Relaxed structures: Cu2ZnGeS4

A uniaxial stress strained Cu2ZnGeS4 along [110]. Positive strain is tensile. The atoms and the rest of the lattice relaxed, so that the only stress is the imposed one.

Cu2ZnGeS4 (I-4), relaxed in r2SCAN (VASP):
{"group": "I-4", "cell": {"a": 5.307, "c": 10.522}, "sites": [["Cu", "2a", 0, 0, 0], ["Cu", "2d", 0, 0.5, 0.75], ["Ge", "2c", 0, 0.5, 0.25], ["S", "8g", 0.2422, 0.2502, 0.1271], ["Zn", "2b", 0, 0, 0.5]]}

Cu2ZnGeS4 (I-4), relaxed in PBEsol (GPAW):
{"group": "I-4", "cell": {"a": 5.281, "c": 10.501}, "sites": [["Cu", "2a", 0, 0, 0], ["Cu", "2d", 0, 0.5, 0.75], ["Ge", "2c", 0, 0.5, 0.25], ["S", "8g", 0.2446, 0.247, 0.1262], ["Zn", "2b", 0, 0, 0.5]]}

Cu2ZnGeS4 (I-4), relaxed in LDA (VASP):
{"group": "I-4", "cell": {"a": 5.222, "c": 10.394}, "sites": [["Cu", "2a", 0, 0, 0], ["Cu", "2d", 0, 0.5, 0.75], ["Ge", "2c", 0, 0.5, 0.25], ["S", "8g", 0.2449, 0.2455, 0.1261], ["Zn", "2b", 0, 0, 0.5]]}

Cu2ZnGeS4 (I-4), -1% uniaxial strain along [110], relaxed in r2SCAN (VASP):
{"group": "C2", "cell": {"a": 7.43, "b": 10.585, "c": 5.28, "beta": 134.72}, "sites": [["Cu", "2a", 0, 0.0007, 0], ["Cu", "2b", 0, 0.7505, 0.5], ["Ge", "2b", 0, 0.2502, 0.5], ["S", "4c", 0.2427, 0.1267, 0.4924], ["S", "4c", 0.25, 0.3723, 0.9921], ["Zn", "2a", 0, 0.5005, 0]]}

Cu2ZnGeS4 (I-4), -1% uniaxial strain along [110], relaxed in PBEsol (GPAW):
{"group": "C2", "cell": {"a": 7.394, "b": 10.566, "c": 5.254, "beta": 134.71}, "sites": [["Cu", "2a", 0, 0.0006, 0], ["Cu", "2b", 0, 0.7505, 0.5], ["Ge", "2b", 0, 0.2503, 0.5], ["S", "4c", 0.2449, 0.1258, 0.4914], ["S", "4c", 0.2469, 0.8732, 0.0022], ["Zn", "2a", 0, 0.5006, 0]]}

Cu2ZnGeS4 (I-4), -1% uniaxial strain along [110], relaxed in LDA (VASP):
{"group": "C2", "cell": {"a": 7.311, "b": 10.458, "c": 5.195, "beta": 134.71}, "sites": [["Cu", "2a", 0, 0.0006, 0], ["Cu", "2b", 0, 0.7505, 0.5], ["Ge", "2b", 0, 0.2503, 0.5], ["S", "4c", 0.2452, 0.1257, 0.4903], ["S", "4c", 0.2454, 0.8733, 0.0004], ["Zn", "2a", 0, 0.5006, 0]]}

Cu2ZnGeS4 (I-4), -2% uniaxial strain along [110], relaxed in r2SCAN (VASP):
{"group": "C2", "cell": {"a": 7.355, "b": 10.649, "c": 5.253, "beta": 134.42}, "sites": [["Cu", "2a", 0, 0.0014, 0], ["Cu", "2b", 0, 0.7511, 0.5], ["Ge", "2b", 0, 0.2504, 0.5], ["S", "4c", 0.2431, 0.1263, 0.4923], ["S", "4c", 0.2499, 0.8717, 0.0079], ["Zn", "2a", 0, 0.501, 0]]}

Cu2ZnGeS4 (I-4), -2% uniaxial strain along [110], relaxed in PBEsol (GPAW):
{"group": "C2", "cell": {"a": 7.32, "b": 10.63, "c": 5.228, "beta": 134.42}, "sites": [["Cu", "2a", 0, 0.0013, 0], ["Cu", "2b", 0, 0.7511, 0.5], ["Ge", "2b", 0, 0.2506, 0.5], ["S", "4c", 0.2452, 0.1253, 0.4913], ["S", "4c", 0.2468, 0.8726, 0.0021], ["Zn", "2a", 0, 0.5012, 0]]}

Cu2ZnGeS4 (I-4), -2% uniaxial strain along [110], relaxed in LDA (VASP):
{"group": "C2", "cell": {"a": 7.238, "b": 10.522, "c": 5.169, "beta": 134.41}, "sites": [["Cu", "2a", 0, 0.0012, 0], ["Cu", "2b", 0, 0.7511, 0.5], ["Ge", "2b", 0, 0.2506, 0.5], ["S", "4c", 0.2454, 0.8727, 0.0004], ["S", "4c", 0.2454, 0.1252, 0.4901], ["Zn", "2a", 0, 0.5013, 0]]}

Cu2ZnGeS4 (I-4), -3% uniaxial strain along [110], relaxed in r2SCAN (VASP):
{"group": "C2", "cell": {"a": 7.28, "b": 10.712, "c": 5.226, "beta": 134.13}, "sites": [["Cu", "2a", 0, 0.0021, 0], ["Cu", "2b", 0, 0.7519, 0.5], ["Ge", "2b", 0, 0.2506, 0.5], ["S", "4c", 0.2436, 0.1258, 0.4922], ["S", "4c", 0.2498, 0.8712, 0.0078], ["Zn", "2a", 0, 0.5015, 0]]}

Cu2ZnGeS4 (I-4), -3% uniaxial strain along [110], relaxed in PBEsol (GPAW):
{"group": "C2", "cell": {"a": 7.245, "b": 10.694, "c": 5.202, "beta": 134.11}, "sites": [["Cu", "2a", 0, 0.0019, 0], ["Cu", "2b", 0, 0.7518, 0.5], ["Ge", "2b", 0, 0.2508, 0.5], ["S", "4c", 0.2455, 0.1249, 0.4912], ["S", "4c", 0.2467, 0.872, 0.0021], ["Zn", "2a", 0, 0.5018, 0]]}

Cu2ZnGeS4 (I-4), -3% uniaxial strain along [110], relaxed in LDA (VASP):
{"group": "C2", "cell": {"a": 7.164, "b": 10.585, "c": 5.144, "beta": 134.11}, "sites": [["Cu", "2a", 0, 0.0019, 0], ["Cu", "2b", 0, 0.7518, 0.5], ["Ge", "2b", 0, 0.2508, 0.5], ["S", "4c", 0.2454, 0.8721, 0.0004], ["S", "4c", 0.2458, 0.1247, 0.49], ["Zn", "2a", 0, 0.5019, 0]]}

Cu2ZnGeS4 (I-4), -3% uniaxial strain along [110], other dimensions held, relaxed in r2SCAN (VASP):
{"group": "C2", "cell": {"a": 7.28, "b": 10.523, "c": 5.228, "beta": 134.13}, "sites": [["Cu", "2a", 0, 0.9977, 0], ["Cu", "2b", 0, 0.748, 0.5], ["Ge", "2b", 0, 0.2494, 0.5], ["S", "4c", 0.2421, 0.1286, 0.9925], ["S", "4c", 0.2485, 0.8745, 0.4924], ["Zn", "2a", 0, 0.4986, 0]]}

Cu2ZnGeS4 (I-4), -3% uniaxial strain along [110], other dimensions held, relaxed in PBEsol (GPAW):
{"group": "C2", "cell": {"a": 7.245, "b": 10.501, "c": 5.203, "beta": 134.13}, "sites": [["Cu", "2a", 0, 0.998, 0], ["Cu", "2b", 0, 0.7482, 0.5], ["Ge", "2b", 0, 0.2491, 0.5], ["S", "4c", 0.2449, 0.1278, 0.9982], ["S", "4c", 0.2457, 0.8755, 0.4913], ["Zn", "2a", 0, 0.498, 0]]}

Cu2ZnGeS4 (I-4), -3% uniaxial strain along [110], other dimensions held, relaxed in LDA (VASP):
{"group": "C2", "cell": {"a": 7.164, "b": 10.394, "c": 5.144, "beta": 134.13}, "sites": [["Cu", "2a", 0, 0.998, 0], ["Cu", "2b", 0, 0.7483, 0.5], ["Ge", "2b", 0, 0.2491, 0.5], ["S", "4c", 0.2444, 0.8756, 0.4902], ["S", "4c", 0.2452, 0.1277, 0.9998], ["Zn", "2a", 0, 0.498, 0]]}
